Relaxed surfaces of Bi5Ru2O12 (C2/m)

Miller indices refer to the conventional cell with roughly a = 12.9 Å, b = 6.0 Å, c = 7.6 Å, beta = 107.1°. A slab's termination, or an adsorbate's site, needn't be the most stable one. Unless it was free, the lattice is the bulk crystal's, which may come from another functional.

A (20-1) slab (20 Bi, 48 O and 8 Ru atoms), relaxed in r2SCAN:
76
Lattice="8.7962 0 0 -4.0039 11.1845 0 0 0 25.588" pbc="T T F"
Bi 0.013 0.02 7.472
Bi 1.931 3.878 7.666
Bi 0.011 9.345 7.653
O 0.726 1.786 8.278
O -2.413 10.219 8.339
O 1.674 8.429 8.548
O 0.196 4.492 8.643
O 2.554 5.643 8.691
O -0.968 7.798 8.665
O 0.369 11.088 8.773
O 3.334 10.732 8.931
O 3.216 2.83 8.952
O 5.216 4.911 8.959
O 6.02 2.177 9.126
O 4.316 7.81 9.061
Bi 0.637 6.484 9.764
Bi 2.512 0.896 9.883
Ru 3.992 6.042 9.949
Ru 2.943 8.989 9.93
Ru 5.854 0.447 10.015
Ru 4.804 3.395 10.049
Bi -0.608 3.012 10.172
Bi -2.549 8.503 10.152
O 2.624 7.281 10.873
O 4.479 1.52 10.995
O 1.508 9.901 10.958
O 3.52 4.505 11.134
O 5.402 6.613 11.178
O 4.282 9.448 11.246
O 1.057 1.956 11.349
O 6.21 3.757 11.332
O 7.115 0.983 11.36
O -0.021 4.831 11.401
O -1.761 10.389 11.646
O -0.789 7.579 11.658
Bi 0.198 0.106 12.465
Bi -1.76 5.671 12.465
Bi -0.126 9.387 12.715
Bi 2.068 3.941 12.872
Bi 5.749 2.037 13.123
Bi 3.703 7.657 13.122
O 3.704 2.939 13.943
O 2.731 5.75 13.93
O 4.889 0.188 14.24
O 7.627 1.161 14.229
O 1.965 8.497 14.188
O 6.457 3.88 14.341
O 4.529 9.57 14.256
O 5.337 6.715 14.409
O -1.577 8.823 14.455
O 1.468 0.623 14.593
O 0.434 3.427 14.63
O -0.681 6.047 14.714
Bi 4.491 4.824 15.434
Bi 2.551 10.315 15.416
Ru -2.861 9.933 15.539
Ru 0.092 1.696 15.573
Ru -2.049 7.285 15.638
Bi 3.435 1.248 15.704
Ru -1.001 4.339 15.658
Bi 1.306 6.844 15.822
O 6.422 5.518 16.526
O 4.719 11.151 16.462
O 5.523 8.416 16.629
O -1.274 10.498 16.636
O 7.404 2.596 16.656
O 1.574 2.24 16.815
O 2.91 5.53 16.922
O -0.612 7.684 16.897
O 1.746 8.836 16.945
O 0.268 4.899 17.04
O 4.356 3.109 17.248
O 5.22 0.358 17.312
Bi 1.931 3.984 17.934
Bi 0.011 9.449 17.922
Bi 5.934 2.125 18.116
